Relaxed structures from a DFT study of these cases:
- an O vacancy near the interface of amorphous Al2O3 on amorphous InGa3Zn2O8
- an O vacancy with added 2 H near the interface of amorphous Al2O3 on amorphous InGa3Zn2O8

They can include metastable forms and reference structures, such as a clean host or a free molecule. Learned potentials proposed many of the starting structures, and made any amorphous part.

A periodic cell (Al52Ga30H2In10O157Zn20, charge +4), relaxed in r2SCAN:
271
Lattice="11 0 0 0 11 0 0 0 25.3497" pbc="T T T"
Ga 8.321 3.833 0.194
O 7.791 9.338 0.218
In 2.536 3.829 0.323
O 0.282 9.86 0.279
O 5.537 7.12 0.642
Zn 7.398 0.281 0.681
Zn 3.625 0.604 0.717
Ga 9.537 9.097 0.886
Ga 5.613 5.217 0.959
O 8.868 5.421 1.074
Ga 3.452 7.292 1.097
O 5.814 3.195 1.171
In 10.913 6.171 1.22
O 3.688 5.335 1.311
O 1.507 7.662 1.254
O 9.045 2.741 1.5
Zn 10.995 2.857 1.604
O 0.39 0.976 1.702
O 3.001 2.279 1.682
O 3.311 10.037 1.803
Zn 1.448 9.63 1.89
O 8.901 10.519 2.119
O 6.233 0.397 2.295
O 9.771 7.788 2.278
O 0.634 4.49 2.351
Ga 5.995 2.171 2.647
Zn 8.209 6.421 2.635
O 5.919 5.452 2.877
O 3.933 7.724 2.908
Ga 10.239 0.392 3.019
Zn 8.803 3.637 3.122
Zn 4.155 4.656 3.242
O 7.156 7.924 3.233
Ga 2.771 1.995 3.464
O 0.306 9.844 3.52
Ga 3.861 9.821 3.534
In 7.217 9.955 3.512
Ga 5.57 7.152 3.64
O 4.569 2.727 3.838
O 7.235 2.658 3.938
Ga 10.544 8.132 3.93
O 0.77 6.77 4.016
O 9.928 1.848 4.147
Ga 1.017 4.859 4.096
O 8.888 5.243 4.087
O 2.923 0.356 4.194
Zn 2.639 7.134 4.413
O 1.617 2.886 4.563
O 2.888 5.193 4.568
O 5.374 9.697 4.581
Zn 1.502 10.365 4.991
O 8.548 10.719 4.961
Ga 8.228 1.55 5.08
O 2.869 8.909 5.103
Ga 5.452 2.676 5.495
O 5.081 7.13 5.45
O 9.917 8.156 5.627
Zn 10.829 2.668 5.747
O 0.357 4.658 5.856
In 8.064 4.841 5.914
O 6.526 1.238 5.982
O 6.108 4.252 6.113
Ga 4.458 8.793 6.113
O 8.815 2.798 6.411
In 2.355 3.913 6.423
Zn 10.73 6.475 6.464
O 0.573 10.508 6.605
O 3.982 2.442 6.689
Zn 4.955 5.716 6.762
In 9.141 9.753 6.755
O 4.295 10.481 7.186
Ga 6.082 10.958 7.208
O 9.066 5.913 7.306
O 1.308 7.282 7.314
O 7.056 9.406 7.261
Zn 2.188 0.661 7.387
O 1.039 2.289 7.356
Ga 0.883 8.987 7.63
O 3.378 5.124 7.695
O 4.209 8.014 7.997
O 9.101 0.364 8.247
O 6.216 6.055 8.226
In 8.1 2.225 8.328
Ga 4.539 2.251 8.426
O 10.214 8.918 8.451
O 6.134 1.289 8.62
Zn 2.656 6.661 8.57
O 2.109 9.977 8.646
In 6.378 8.034 8.764
Ga 3.899 9.604 8.94
Zn 9.098 5.166 9.01
Ga 0.47 2.585 9.094
O 3.047 1.501 9.239
O 9.791 3.235 9.26
O 7.481 3.947 9.572
Ga 5.923 4.955 9.633
O 4.697 3.55 9.748
O 1.541 3.9 9.79
O 5.53 9.752 9.754
Ga 9.708 7.97 9.906
Ga 9.602 0.083 10.014
O 7.924 7.687 10.064
Zn 1.897 0.101 10.24
O 10.196 6.234 10.257
O 0.244 1.073 10.372
Zn 6.293 0.372 10.514
O 2.092 6.936 10.505
Ga 3.059 3.172 10.553
O 8.182 1.132 10.676
O 5.652 6.176 11.011
O 9.969 9.545 11.042
O 2.954 9.758 11.143
In 8.732 3.159 11.221
In 0.836 5.328 11.182
Zn 7.638 6.703 11.699
Ga 2.215 8.219 11.835
O 2.58 1.94 11.876
O 3.062 4.548 11.977
O 5.26 0.861 12.106
O 10.743 3.359 12.083
O 8.137 4.911 12.229
Ga 4.305 5.895 12.231
Zn 3.485 0.169 12.437
Ga 0.732 1.584 12.509
H 6.259 4.787 12.717
O 3.539 7.427 12.932
Ga 9.908 9.113 12.856
H 9.187 1.594 13.038
O 8.288 8.123 12.953
O 0.61 8.233 12.963
O 9.968 1.031 13.221
O 7.626 2.545 13.228
O 1.635 0.007 13.326
O 0.51 5.588 13.269
Zn 3.039 3.252 13.44
O 5.529 4.888 13.359
Ga 6.359 1.224 13.498
Al 0.09 3.999 13.849
Al 8.09 4.193 13.835
O 1.212 2.639 14.004
O 6.822 10.565 14.249
Al 0.552 7.01 14.301
Ga 7.207 8.778 14.293
O 9.707 9.867 14.533
O 9.565 3.8 14.649
O 7.611 5.612 14.778
Al 3.66 7.543 14.767
O 5.78 7.627 14.895
O 3.309 9.338 15.016
Al 1.934 10.517 15.005
Ga 9.771 0.672 15.075
Al 5.813 5.669 15.088
O 4.068 5.83 15.096
O 5.599 1.574 15.191
O 1.982 6.896 15.245
O 3.232 3.442 15.38
O 10.201 7.278 15.413
Al 1.508 2.507 15.848
O 0.821 4.295 15.773
Al 2.52 5.206 15.797
O 2.366 0.958 15.926
Al 6.524 0.239 16.043
Al 8.59 6.573 15.955
O 8.071 8.361 15.998
O 0.669 9.752 16.038
O 10.708 1.875 16.143
Al 4.763 2.845 16.135
Al 9.975 8.958 16.101
O 8.328 0.422 16.184
O 5.886 4.205 16.243
Al 9.928 3.633 16.448
O 5.701 9.781 16.516
Al 4.026 9.443 16.657
O 8.224 2.991 16.929
Al 6.274 8.088 16.858
O 9.124 5.217 16.955
O 4.222 7.739 17.048
O 6.916 6.384 17.107
Al 7.348 4.516 17.268
O 2.646 5.335 17.548
Al 8.171 1.434 17.65
O 4.313 2.111 17.636
O 2.946 10.267 17.634
O 1.675 2.601 17.752
Al 1.232 9.677 17.758
O 6.533 0.897 17.858
Al 2.788 1.086 17.905
O 10.227 9.143 18.043
Al 2.972 6.999 18.132
O 10.475 3.517 18.226
O 1.502 8.002 18.199
Al 1.332 4.367 18.385
Al 0.061 1.841 18.541
O 6.835 8.445 18.51
O 0.957 0.229 18.579
O 0.258 5.762 18.602
O 9.465 0.937 18.678
Al 9.58 5.085 18.92
O 7.579 4.793 19.031
Al 7.35 6.779 18.974
O 9.102 6.893 19.05
Al 10.869 7.446 18.973
Al 5.264 1.558 19.098
Al 9.562 10.283 19.354
O 3.526 0.938 19.614
O 4.667 9.233 19.645
Al 6.401 9.691 19.739
O 3.519 6.739 19.767
O 6.109 2.832 20.115
O 2.002 4.218 20.071
O 6.026 6.385 20.111
O 8.092 10.043 20.202
O 0.604 1.897 20.253
O 5.9 0.38 20.373
Al 1.05 0.15 20.494
Al 6.229 4.622 20.504
O 9.868 4.734 20.647
Al 4.894 7.726 20.643
O 2.15 9.733 20.579
Al 3.811 10.45 20.599
O 0.258 7.495 20.701
Al 3.029 5.455 20.846
O 10.53 10.3 20.794
Al 1.43 3.011 21.255
O 4.465 4.537 21.355
O 6.374 8.681 21.36
Al 6.712 1.655 21.471
Al 0.127 5.803 21.549
Al 1.795 8.139 21.553
O 8.379 2.318 21.91
O 1.877 6.223 21.933
O 3.642 8.159 21.909
Al 7.763 9.595 21.91
O 7.286 4.833 21.998
Al 8.955 4.158 22.064
O 1.102 0.386 22.293
O 2.781 2.413 22.264
O 0.498 3.966 22.363
O 4.033 10.928 22.398
Al 4.252 3.323 22.616
Al 10.726 10.165 22.619
O 7.109 0.089 22.723
O 5.717 2.365 22.805
O 9.873 5.932 22.837
O 9.204 9.03 22.758
Al 2.596 0.779 23.034
O 0.918 8.808 23.065
O 5.088 6.372 23.307
Al 6.651 5.732 23.388
Al 8.75 1.659 23.533
Al 4.237 7.845 23.509
Al 5.461 10.781 23.482
Al 9.326 7.42 23.554
O 10.072 0.506 23.902
O 9.344 3.537 23.891
Al 0.104 3.963 24.038
O 7.631 7.099 23.985
O 5.445 9.094 24.057
O 4.145 3.467 24.385
O 2.219 0.488 24.702
Al 5.77 2.55 24.726
O 2.954 7.924 24.707
O 7.562 1.904 24.847
O 6.7 4.56 24.772
Al 1.131 8.34 24.806
O 5.209 0.796 24.924
O 0.665 2.586 25.022
O 0.965 5.146 25.008
O 10.333 7.67 24.995
Al 6.611 8.156 25.018
Al 0.498 0.716 25.203

A periodic cell (Al52Ga30H2In10O157Zn20, charge +4), relaxed in r2SCAN:
271
Lattice="11 0 0 0 11 0 0 0 25.3497" pbc="T T T"
O 7.868 9.398 0.214
Ga 8.293 3.918 0.25
O 0.3 9.916 0.299
In 2.538 3.87 0.382
O 5.508 7.129 0.432
Zn 7.495 0.334 0.64
Zn 3.664 0.659 0.696
Ga 5.536 5.229 0.928
Ga 9.587 9.117 0.932
Ga 3.429 7.296 1.007
O 8.894 5.501 1.08
O 5.899 3.245 1.177
O 3.675 5.424 1.174
O 1.521 7.721 1.218
In 10.96 6.199 1.256
O 8.979 2.864 1.629
O 3.055 2.297 1.658
Zn 10.919 2.9 1.687
O 3.309 10.102 1.75
O 0.401 1.03 1.77
Zn 1.466 9.674 1.91
O 8.985 10.577 2.129
O 6.255 0.39 2.163
O 0.724 4.498 2.348
O 9.837 7.802 2.326
Ga 6.027 2.133 2.606
Zn 8.261 6.419 2.712
O 5.998 5.553 2.762
O 3.961 7.795 2.763
O 7.202 8.035 2.952
Ga 10.301 0.406 3.116
Zn 8.659 3.699 3.29
Ga 2.807 2.035 3.432
Ga 5.625 7.301 3.395
In 7.282 10.033 3.412
Ga 3.884 9.905 3.462
O 0.36 9.842 3.584
O 4.63 2.595 3.841
Zn 4.735 4.625 3.863
O 0.918 6.75 3.904
O 7.232 2.477 3.975
Ga 10.669 8.094 3.956
Ga 1.237 4.85 4.076
O 2.896 0.383 4.15
O 9.966 1.838 4.274
O 8.683 5.288 4.291
Zn 2.765 7.167 4.269
O 5.443 9.782 4.417
O 1.732 2.974 4.558
O 3.09 5.251 4.702
O 2.978 8.918 5.021
O 8.547 10.689 4.97
Zn 1.607 10.335 5.059
Ga 8.277 1.538 5.214
O 5.235 7.231 5.214
Ga 5.458 2.497 5.538
O 5.859 4.308 5.624
O 10.001 8.032 5.644
Zn 10.698 2.906 5.774
O 0.481 4.711 5.822
Ga 4.637 8.852 5.977
O 6.632 1.249 6.226
In 7.776 5.03 6.182
Zn 4.776 5.867 6.434
O 8.74 2.912 6.488
In 2.407 3.895 6.503
Zn 10.667 6.324 6.553
O 3.989 2.433 6.711
In 8.993 9.549 6.676
O 0.601 10.348 6.657
O 4.484 10.434 7.021
O 6.985 9.14 7.241
O 0.883 2.443 7.381
Ga 6.269 10.82 7.384
Zn 1.646 0.667 7.523
O 9.11 5.803 7.53
O 1.227 7.061 7.46
O 6.274 5.985 7.724
Ga 0.812 8.788 7.677
O 3.601 5.091 7.788
O 4.177 7.997 7.793
O 8.69 0.251 8.107
Ga 4.373 1.871 8.409
In 7.898 2.232 8.383
O 10.075 8.913 8.418
Zn 2.773 6.726 8.592
Ga 3.798 9.724 8.673
O 6.028 1.121 8.754
In 6.119 7.796 8.831
O 3.032 0.723 8.874
O 1.992 9.385 8.925
Ga 5.357 4.795 8.957
Ga 0.185 2.654 9.099
O 7.015 3.941 9.179
Zn 8.651 5.095 9.23
O 9.503 3.204 9.554
O 4.375 3.234 9.654
O 1.406 3.882 9.745
O 5.354 9.629 9.708
O 0.063 0.899 9.809
Ga 9.499 7.947 9.825
Ga 9.443 10.944 9.797
O 4.953 6.211 10.115
O 7.752 7.467 10.083
Zn 1.687 10.922 10.229
O 9.985 6.284 10.476
Zn 6.159 0.194 10.56
Ga 2.857 3.154 10.642
O 8.079 0.922 10.696
O 2.178 6.74 10.666
O 9.858 9.487 10.969
In 0.658 5.286 11.176
O 2.761 9.794 11.335
O 2.27 1.638 11.486
In 8.98 2.591 11.643
Ga 3.992 6.08 11.645
Zn 8.244 6.542 11.762
Ga 2.102 8.227 11.844
O 3.096 4.44 11.987
O 5.172 0.861 12.135
O 10.906 3.439 12.132
O 8.183 4.67 12.116
H 6.278 5.038 12.241
Zn 3.43 0.163 12.48
Ga 0.867 1.557 12.739
O 5.559 5.418 12.785
O 3.489 7.427 12.843
Ga 9.924 9.201 12.813
O 10.063 1.132 13.025
O 8.389 8.085 12.983
O 0.573 8.28 12.997
O 0.571 5.658 13.299
O 7.505 2.542 13.441
Ga 6.266 1.196 13.523
O 1.749 0.083 13.553
Zn 3.206 3.726 13.678
Al 8.118 4.177 13.791
Al 0.204 4.059 13.883
O 1.465 2.778 14.018
Ga 7.239 8.811 14.239
O 6.825 10.573 14.24
Al 0.578 7.064 14.339
Al 5.811 5.967 14.48
O 9.735 9.947 14.506
O 9.622 3.898 14.599
Al 3.67 7.571 14.621
O 7.54 5.604 14.697
O 5.728 7.733 14.667
Ga 9.698 0.816 14.841
O 4.149 5.795 14.984
O 3.362 9.314 15.076
O 5.496 1.485 15.244
O 2.054 6.92 15.25
Al 2.025 10.544 15.182
O 10.213 7.334 15.434
O 3.273 3.521 15.57
O 0.872 4.354 15.809
Al 1.536 2.548 15.905
H 6.653 3.251 15.927
Al 2.586 5.295 15.899
Al 8.586 6.598 15.924
O 10.735 1.939 15.981
O 8.029 8.357 15.957
Al 6.553 0.21 16.056
O 8.354 0.485 16.1
O 2.443 1.024 16.066
Al 10.025 9.037 16.08
O 0.723 9.735 16.098
Al 4.649 2.664 16.264
O 5.999 3.899 16.276
Al 9.967 3.663 16.414
O 5.755 9.747 16.552
Al 4.084 9.374 16.708
O 8.236 3.019 16.832
O 9.148 5.241 16.888
Al 6.32 8.077 16.967
O 6.961 6.369 17.134
O 4.373 7.7 17.16
Al 7.434 4.58 17.312
Al 8.218 1.458 17.595
O 2.77 5.386 17.639
O 2.968 10.211 17.642
O 6.561 0.957 17.811
O 4.265 2.085 17.817
O 1.654 2.654 17.82
Al 1.252 9.637 17.838
Al 2.768 1.025 18.033
O 10.296 9.138 18.083
O 10.365 3.473 18.219
O 1.58 7.952 18.241
Al 3.118 7.037 18.287
Al 1.469 4.394 18.457
O 1.015 0.273 18.582
O 9.49 0.911 18.635
Al 0.055 1.877 18.604
O 0.307 5.699 18.588
O 6.949 8.446 18.565
Al 9.639 5.037 18.973
Al 7.436 6.776 19.022
Al 10.937 7.392 18.983
O 7.67 4.767 19.056
O 9.182 6.851 19.058
Al 5.293 1.495 19.186
Al 9.592 10.276 19.374
O 3.551 0.782 19.724
O 4.744 9.146 19.737
Al 6.448 9.65 19.82
O 3.594 6.743 19.935
O 6.135 2.835 20.135
O 6.104 6.365 20.117
O 2.047 4.247 20.158
O 8.155 9.997 20.238
O 0.618 1.927 20.292
O 6.065 0.384 20.374
Al 1.092 0.173 20.504
Al 6.265 4.609 20.538
O 2.058 9.662 20.496
O 9.94 4.727 20.697
O 0.296 7.443 20.714
Al 3.748 10.225 20.721
O 10.547 10.373 20.816
Al 5.021 7.643 20.902
Al 3.079 5.456 20.977
Al 1.438 3.027 21.319
O 4.516 4.513 21.411
O 6.461 8.698 21.448
Al 6.797 1.675 21.479
Al 0.177 5.806 21.621
Al 1.782 8.149 21.585
O 8.436 2.381 21.928
O 3.618 8.434 21.931
O 7.312 4.872 22.016
O 1.933 6.272 22.033
Al 7.835 9.643 21.96
Al 8.981 4.225 22.12
O 1.18 0.378 22.284
O 2.8 2.428 22.291
O 0.55 4.008 22.436
O 4.077 10.973 22.423
Al 4.29 3.283 22.64
Al 10.76 10.221 22.643
O 7.194 0.148 22.751
O 5.765 2.349 22.812
O 5.173 6.67 22.822
O 9.262 9.077 22.8
O 9.878 5.971 22.854
Al 2.64 0.804 23.061
O 0.913 8.84 23.072
Al 6.625 5.843 23.337
Al 4.274 8.027 23.508
Al 5.522 10.895 23.484
Al 8.802 1.732 23.555
Al 9.348 7.462 23.586
O 10.127 0.577 23.905
O 9.355 3.603 23.937
O 7.637 7.166 23.971
Al 0.114 4.001 24.105
O 5.503 9.212 24.085
O 4.173 3.507 24.39
O 2.221 0.546 24.715
Al 5.808 2.616 24.739
O 6.652 4.645 24.72
O 2.961 7.986 24.652
Al 1.134 8.39 24.811
O 5.236 0.882 24.921
O 7.614 1.977 24.865
O 0.978 5.204 25.023
O 10.349 7.712 25.023
Al 6.664 8.242 25.03
O 0.646 2.633 25.101
Al 0.521 0.773 25.261

A periodic cell (Al52Ga30H2In10O157Zn20, charge +4), relaxed in r2SCAN:
271
Lattice="11 0 0 0 11 0 0 0 25.3497" pbc="T T T"
Ga 8.289 3.915 0.248
O 7.87 9.386 0.205
O 0.301 9.9 0.298
In 2.536 3.851 0.383
O 5.497 7.11 0.408
Zn 7.509 0.323 0.644
Zn 3.671 0.646 0.699
Ga 5.533 5.215 0.917
Ga 9.585 9.104 0.932
Ga 3.424 7.276 1.001
O 8.891 5.496 1.069
O 5.902 3.233 1.168
O 3.674 5.405 1.17
O 1.519 7.705 1.215
In 10.96 6.184 1.265
O 8.977 2.854 1.618
O 3.058 2.282 1.661
Zn 10.916 2.884 1.69
O 0.403 1.017 1.763
O 3.305 10.098 1.757
Zn 1.466 9.651 1.912
O 8.979 10.564 2.127
O 6.257 0.374 2.159
O 0.726 4.48 2.346
O 9.83 7.79 2.324
Ga 6.025 2.116 2.595
O 5.996 5.547 2.748
Zn 8.248 6.423 2.693
O 3.952 7.781 2.752
O 7.181 8.036 2.925
Ga 10.305 0.385 3.108
Zn 8.653 3.7 3.273
Ga 2.804 2.016 3.435
Ga 5.614 7.293 3.387
In 7.276 10.024 3.427
Ga 3.869 9.906 3.472
O 0.352 9.819 3.576
O 4.632 2.574 3.834
Zn 4.728 4.609 3.836
O 0.903 6.73 3.892
O 7.237 2.465 3.957
Ga 10.652 8.073 3.963
Ga 1.234 4.833 4.079
O 2.862 0.367 4.164
O 9.986 1.821 4.257
O 8.684 5.292 4.258
Zn 2.751 7.153 4.252
O 5.43 9.789 4.426
O 1.734 2.961 4.559
O 3.09 5.24 4.677
O 2.959 8.906 5.005
O 8.553 10.677 4.977
Zn 1.57 10.304 5.069
Ga 8.296 1.53 5.185
O 5.228 7.237 5.204
Ga 5.478 2.498 5.524
O 5.869 4.309 5.59
O 9.998 8.027 5.652
Zn 10.721 2.88 5.777
O 0.495 4.691 5.833
Ga 4.601 8.845 5.975
In 7.779 5.043 6.149
O 6.656 1.254 6.217
O 8.763 2.906 6.443
Zn 4.771 5.856 6.404
In 2.423 3.875 6.498
Zn 10.695 6.317 6.571
O 4.018 2.425 6.703
In 9.041 9.572 6.709
O 0.559 10.315 6.67
O 4.47 10.445 7.01
O 7.021 9.175 7.262
O 0.928 2.386 7.381
O 1.274 7.054 7.444
Ga 6.252 10.827 7.354
Zn 1.698 0.599 7.506
O 9.11 5.8 7.48
O 6.275 5.999 7.686
Ga 0.783 8.748 7.719
O 3.613 5.078 7.756
O 4.17 8.022 7.779
O 8.78 0.277 8.153
In 7.935 2.244 8.328
Ga 4.402 1.889 8.41
O 10.048 8.837 8.46
Zn 2.805 6.695 8.632
O 6.065 1.125 8.737
Ga 3.803 9.737 8.678
In 6.118 7.812 8.788
O 3.062 0.746 8.886
Ga 5.391 4.811 8.931
O 1.976 9.473 8.88
Ga 0.28 2.644 9.102
O 7.065 3.959 9.131
Zn 8.697 5.115 9.207
O 9.578 3.204 9.458
O 4.441 3.255 9.641
O 1.487 3.893 9.747
O 5.364 9.645 9.706
Ga 9.438 7.885 9.894
Ga 9.454 10.951 9.858
O 0.064 0.95 9.979
O 4.853 6.262 10.008
O 7.682 7.391 10.107
Zn 1.703 10.954 10.229
O 9.976 6.205 10.363
Zn 6.192 0.209 10.539
O 2.066 6.811 10.592
Ga 2.951 3.235 10.678
O 8.098 0.949 10.767
O 9.806 9.457 10.985
In 0.658 5.337 11.123
O 2.769 9.793 11.305
O 2.358 1.702 11.509
In 9.121 2.655 11.504
Ga 4.282 6.139 11.73
Zn 7.607 6.391 11.78
Ga 2.097 8.216 11.8
O 3.345 4.498 12.008
O 5.191 0.859 12.138
O 0.037 3.438 12.076
O 8.306 4.487 12.131
Zn 3.417 0.18 12.422
Ga 0.882 1.612 12.697
O 5.889 5.948 12.654
O 3.49 7.465 12.824
Ga 9.868 9.101 12.809
O 8.281 8.086 12.976
O 0.566 8.275 12.996
O 10.033 1.282 13.07
O 0.605 5.646 13.287
O 1.69 0.08 13.484
Ga 6.214 1.247 13.54
Zn 3.247 3.808 13.701
Al 0.212 4.048 13.834
Al 8.106 4.165 13.817
O 1.516 2.811 14.013
O 7.069 2.751 14.024
Al 0.585 7.052 14.32
Ga 7.274 8.889 14.277
O 6.742 10.656 14.327
Al 5.884 6.09 14.39
O 9.688 9.963 14.463
O 9.647 3.849 14.584
Al 3.654 7.566 14.604
O 7.586 5.628 14.709
Ga 9.721 0.832 14.852
O 4.202 5.786 14.882
O 5.776 7.811 14.857
O 3.337 9.308 15.074
Al 1.986 10.523 15.104
O 2.065 6.9 15.241
H 4.169 0.996 15.394
O 5.117 1.38 15.35
O 10.226 7.353 15.411
H 6.554 3.383 15.55
O 3.285 3.561 15.615
O 0.879 4.337 15.844
O 2.581 1.008 15.902
Al 1.588 2.523 15.88
Al 2.583 5.296 15.906
Al 8.606 6.614 15.93
O 10.8 1.902 15.998
O 8.08 8.407 15.984
Al 6.552 0.19 16.133
O 8.36 0.481 16.118
Al 9.988 9.053 16.054
O 0.689 9.781 16.074
O 6.065 3.874 16.275
Al 4.656 2.832 16.424
Al 10.049 3.682 16.401
O 5.708 9.77 16.624
Al 4.042 9.357 16.725
O 8.368 3.03 16.885
O 9.207 5.257 16.884
Al 6.276 8.046 16.907
O 6.996 6.36 17.113
O 4.321 7.678 17.15
Al 7.499 4.553 17.274
Al 8.24 1.478 17.597
O 2.749 5.368 17.644
O 2.945 10.255 17.627
O 6.553 1.041 17.774
O 1.702 2.575 17.788
Al 1.228 9.653 17.813
O 4.253 2.142 17.911
Al 2.785 1.027 18.128
O 10.303 9.158 18.084
O 10.52 3.523 18.225
O 1.577 7.98 18.228
Al 3.083 7.02 18.292
Al 1.39 4.367 18.429
O 6.898 8.422 18.525
O 1.012 0.259 18.604
Al 0.079 1.86 18.593
O 0.316 5.753 18.603
O 9.496 0.93 18.654
O 7.69 4.76 19.027
Al 9.648 5.075 18.959
Al 7.421 6.767 18.985
Al 10.922 7.431 18.988
O 9.169 6.877 19.051
Al 5.309 1.498 19.228
Al 9.593 10.283 19.379
O 4.727 9.13 19.742
O 3.58 0.755 19.764
Al 6.438 9.611 19.804
O 3.584 6.731 19.931
O 2.023 4.226 20.129
O 6.099 6.343 20.094
O 6.161 2.825 20.152
O 8.156 9.935 20.21
O 6.116 0.368 20.344
O 0.63 1.913 20.288
Al 1.074 0.159 20.53
Al 6.275 4.599 20.532
O 2.041 9.655 20.515
O 9.934 4.734 20.68
O 0.278 7.462 20.721
Al 3.735 10.179 20.756
O 10.522 10.384 20.837
Al 3.062 5.429 20.948
Al 5.016 7.612 20.899
Al 1.432 3.024 21.315
O 4.505 4.495 21.391
O 6.455 8.672 21.435
Al 6.82 1.652 21.494
Al 0.164 5.809 21.604
Al 1.77 8.139 21.593
O 8.453 2.371 21.938
O 3.612 8.426 21.932
Al 7.831 9.618 21.943
O 7.316 4.863 22.01
O 1.921 6.255 22.009
Al 8.992 4.225 22.115
O 1.173 0.37 22.302
O 2.794 2.423 22.287
O 0.527 3.995 22.427
O 4.076 10.963 22.43
Al 4.291 3.273 22.633
O 7.18 0.123 22.728
Al 10.748 10.212 22.662
O 5.767 2.338 22.807
O 9.871 5.963 22.845
O 5.169 6.655 22.8
O 9.253 9.066 22.803
Al 2.64 0.801 23.067
O 0.905 8.828 23.078
Al 6.623 5.833 23.329
Al 4.274 8.008 23.508
Al 5.523 10.879 23.486
Al 8.83 1.748 23.571
Al 9.343 7.451 23.587
O 10.127 0.568 23.919
O 9.36 3.601 23.943
O 7.631 7.154 23.966
Al 0.119 3.996 24.105
O 5.501 9.196 24.081
O 4.172 3.494 24.384
O 2.956 7.965 24.646
O 2.228 0.537 24.721
Al 5.81 2.602 24.732
O 6.65 4.632 24.71
Al 1.129 8.373 24.814
O 5.237 0.87 24.918
O 7.616 1.962 24.858
O 0.982 5.198 25.021
O 10.346 7.696 25.023
Al 6.663 8.231 25.03
O 0.651 2.624 25.096
Al 0.528 0.76 25.266
